Relaxed structures: Fd-3m YRh2(110) on Pm-3m YMg(110)

1 cell of YRh2(110) on 2 of YMg(110), with [1-10] along [1-10]; the film is strained by +1.6% and +1.6% in the plane and −1.5% along its normal. The learned potential PET-MAD placed the film on the substrate, for up to three pairs of terminations. DFT then relaxed up to 6 Å on each side of the interface, with the rest of the substrate held and the rest of the film rigid, and the same atoms of each slab alone.

The interface (10 Mg, 20 Rh and 20 Y atoms), relaxed in r2SCAN+rVV10:
50
Lattice="0 5.3775 0 -7.6049 0 0 0 0 38.4" pbc="T T F"
Mg -5.705 2.679 7.321
Mg -1.903 2.679 7.321
Y -3.804 5.367 7.481
Y -0.001 5.367 7.481
Y -3.807 2.687 9.99
Y -0.004 2.687 9.99
Mg -5.704 0 10.077
Mg -1.901 0 10.077
Y -3.803 0 12.706
Y 0 0 12.706
Mg -5.704 2.689 12.706
Mg -1.901 2.689 12.706
Mg -2.004 0.029 15.327
Mg -5.612 0.134 15.265
Y -0.169 2.655 15.366
Y -3.89 2.785 15.651
Y -7.351 5.018 17.717
Mg -6.007 2.266 18.062
Y -3.425 0.162 18.307
Mg -1.886 2.813 18.411
Rh -4.361 3.396 19.567
Rh -0.414 0.991 19.65
Rh -2.57 1.962 20.935
Y -7.26 3.483 20.942
Rh -2.363 4.676 20.878
Y -5.289 0.779 20.998
Rh -0.588 0.739 22.249
Rh -4.351 3.473 22.213
Y -3.392 0.741 23.538
Rh -6.275 2.121 23.516
Y -1.56 3.432 23.517
Rh -6.262 4.803 23.531
Rh -0.571 0.765 24.822
Rh -4.373 3.451 24.823
Y -5.34 0.764 26.128
Rh -2.472 2.108 26.127
Y -7.212 3.452 26.127
Rh -2.474 4.796 26.127
Rh -0.572 0.761 27.49
Rh -4.372 3.448 27.49
Y -3.378 0.761 28.634
Y -1.565 3.451 28.635
Rh -6.273 2.101 28.747
Rh -6.274 4.791 28.747
Rh -0.497 0.757 30.129
Rh -4.443 3.444 30.13
Rh -2.465 2.105 31.08
Rh -2.472 4.792 31.08
Y -5.199 0.761 31.183
Y -7.347 3.448 31.181

The strained slab of Fd-3m YRh2(110) alone (20 Rh and 10 Y atoms), relaxed in r2SCAN+rVV10:
30
Lattice="0 5.3775 0 -7.6049 0 0 0 0 25.6" pbc="T T F"
Rh -0.486 0.746 7.061
Rh -4.559 3.436 7.061
Y -5.289 0.747 8.016
Y -7.367 3.436 8.017
Rh -2.525 2.091 8.328
Rh -2.524 4.781 8.328
Rh -0.584 0.748 9.575
Rh -4.464 3.437 9.576
Y -3.471 0.749 10.779
Rh -6.327 2.093 10.849
Y -1.579 3.438 10.779
Rh -6.326 4.782 10.85
Rh -0.624 0.751 12.15
Rh -4.426 3.436 12.15
Y -5.392 0.75 13.456
Rh -2.524 2.093 13.455
Y -7.264 3.437 13.455
Rh -2.526 4.781 13.455
Rh -0.625 0.746 14.818
Rh -4.424 3.433 14.818
Y -3.43 0.746 15.962
Y -1.617 3.436 15.963
Rh -6.325 2.087 16.075
Rh -6.326 4.776 16.075
Rh -0.549 0.742 17.457
Rh -4.496 3.429 17.458
Rh -2.517 2.09 18.408
Rh -2.525 4.777 18.407
Y -5.251 0.746 18.51
Y -7.399 3.433 18.509

The interface (10 Mg, 20 Rh and 20 Y atoms), relaxed in r2SCAN+rVV10:
50
Lattice="0 5.3775 0 -7.6049 0 0 0 0 38.4" pbc="T T F"
Mg -5.705 2.679 6.795
Mg -1.903 2.679 6.795
Y -3.804 5.367 6.954
Y -0.001 5.367 6.954
Y -3.807 2.687 9.463
Y -0.004 2.687 9.463
Mg -5.704 0 9.55
Mg -1.901 0 9.55
Y -3.803 0 12.18
Y 0 0 12.18
Mg -5.704 2.689 12.18
Mg -1.901 2.689 12.18
Y -3.714 2.692 14.774
Y -0.065 2.693 14.895
Mg -5.62 0.004 15.005
Mg -2.02 0.004 14.979
Mg -5.547 2.695 17.205
Y -0.225 0.007 17.617
Mg -2.102 2.696 17.622
Y -3.772 0.007 18.117
Rh -7.351 2.7 18.927
Rh -1.822 1.337 20.023
Rh -1.824 4.06 20.022
Y -4.608 2.698 20.244
Y -6.624 0.01 20.483
Rh -3.776 0.011 21.324
Rh -0.04 2.699 21.471
Y -1.052 0.012 22.821
Rh -5.701 1.372 22.791
Y -2.816 2.701 22.787
Rh -5.701 4.029 22.791
Rh -0.023 2.701 24.048
Rh -3.807 0.012 24.06
Y -6.644 0.013 25.361
Rh -1.906 1.356 25.361
Y -4.772 2.702 25.362
Rh -1.904 4.046 25.361
Rh -7.58 2.697 26.617
Rh -3.802 0.009 26.736
Y -0.975 0.01 27.93
Y -2.861 2.697 27.931
Rh -5.73 1.336 28.007
Rh -5.731 4.056 28.006
Rh -0.041 2.695 29.162
Rh -3.895 0.003 29.412
Rh -1.917 1.355 30.385
Rh -1.915 4.036 30.387
Y -4.764 2.694 30.538
Y -6.903 0.005 30.707
Rh -7.363 2.695 31.649

The strained slab of Fd-3m YRh2(110) alone (20 Rh and 10 Y atoms), relaxed in r2SCAN+rVV10:
30
Lattice="0 5.3775 0 -7.6049 0 0 0 0 25.6" pbc="T T F"
Rh -7.368 2.708 6.483
Y -6.904 0.018 7.443
Y -4.769 2.707 7.617
Rh -1.895 1.373 7.79
Rh -1.895 4.042 7.79
Rh -3.875 0.018 8.823
Rh 0 2.707 8.993
Y -0.983 0.018 10.214
Rh -5.72 1.357 10.199
Y -2.861 2.707 10.198
Rh -5.72 4.057 10.199
Rh -3.815 0.018 11.493
Rh -0.027 2.707 11.511
Y -6.647 0.019 12.807
Rh -1.908 1.362 12.806
Y -4.774 2.708 12.807
Rh -1.907 4.052 12.806
Rh -7.583 2.704 14.063
Rh -3.805 0.015 14.182
Y -0.977 0.016 15.376
Y -2.864 2.703 15.377
Rh -5.733 1.342 15.452
Rh -5.733 4.062 15.452
Rh -0.043 2.701 16.607
Rh -3.897 0.009 16.858
Rh -1.92 1.361 17.83
Rh -1.918 4.042 17.832
Y -4.767 2.7 17.984
Y -6.906 0.011 18.152
Rh -7.366 2.701 19.094

The interface (10 Mg, 20 Rh and 20 Y atoms), relaxed in r2SCAN+rVV10:
50
Lattice="0 5.3775 0 -7.6049 0 0 0 0 38.4" pbc="T T F"
Mg -5.705 2.679 6.957
Mg -1.903 2.679 6.957
Y -3.804 5.367 7.117
Y -0.001 5.367 7.117
Y -3.807 2.687 9.626
Y -0.004 2.687 9.626
Mg -5.704 0 9.713
Mg -1.901 0 9.713
Y -3.803 0 12.342
Y 0 0 12.342
Mg -5.704 2.689 12.342
Mg -1.901 2.689 12.342
Y -0.023 2.697 14.925
Mg -5.641 0.008 14.999
Mg -1.952 0.008 14.96
Y -3.852 2.697 15.24
Y -0.027 0.012 17.531
Mg -1.665 2.701 17.65
Y -3.441 0.011 17.876
Mg -6.031 2.7 18.051
Rh -0.95 1.357 19.849
Rh -0.952 4.047 19.848
Y -3.704 2.702 20.151
Y -5.804 0.013 20.272
Rh -2.894 0.015 21.04
Rh -6.671 2.704 21.133
Y -0.1 0.019 22.621
Rh -4.758 1.37 22.564
Y -1.844 2.707 22.591
Rh -4.757 4.039 22.564
Rh -2.814 0.017 23.747
Rh -6.709 2.705 23.769
Y -5.702 0.018 25.12
Rh -0.964 1.361 25.12
Y -3.83 2.707 25.121
Rh -0.962 4.051 25.12
Rh -2.864 0.02 26.42
Rh -6.666 2.705 26.421
Y -0.01 0.018 27.775
Rh -4.763 1.36 27.77
Y -1.917 2.706 27.775
Rh -4.764 4.049 27.77
Rh -2.898 0.012 29.014
Rh -6.63 2.704 29.008
Rh -0.959 1.356 30.269
Rh -0.963 4.046 30.269
Y -5.834 0.014 30.581
Y -3.693 2.703 30.583
Rh -3.029 0.017 31.489
Rh -6.479 2.701 31.482

The strained slab of Fd-3m YRh2(110) alone (20 Rh and 10 Y atoms), relaxed in r2SCAN+rVV10:
30
Lattice="0 5.3775 0 -7.6049 0 0 0 0 25.6" pbc="T T F"
Y -5.857 0.022 7.06
Y -3.653 2.711 7.061
Rh -0.953 1.368 7.193
Rh -0.952 4.056 7.193
Rh -2.935 0.023 8.162
Rh -6.575 2.712 8.162
Rh -4.755 1.367 9.527
Rh -4.755 4.056 9.527
Y -0.056 0.023 9.611
Y -1.849 2.712 9.612
Rh -2.845 0.023 10.793
Rh -6.666 2.712 10.793
Y -5.692 0.024 12.142
Rh -0.954 1.367 12.142
Y -3.82 2.714 12.143
Rh -0.952 4.057 12.142
Rh -2.854 0.026 13.442
Rh -6.656 2.712 13.443
Y 0.001 0.025 14.797
Rh -4.753 1.366 14.792
Y -1.907 2.712 14.797
Rh -4.754 4.056 14.792
Rh -2.888 0.019 16.036
Rh -6.62 2.71 16.03
Rh -0.949 1.362 17.291
Rh -0.953 4.053 17.291
Y -5.824 0.02 17.603
Y -3.683 2.709 17.605
Rh -3.019 0.023 18.511
Rh -6.469 2.708 18.504
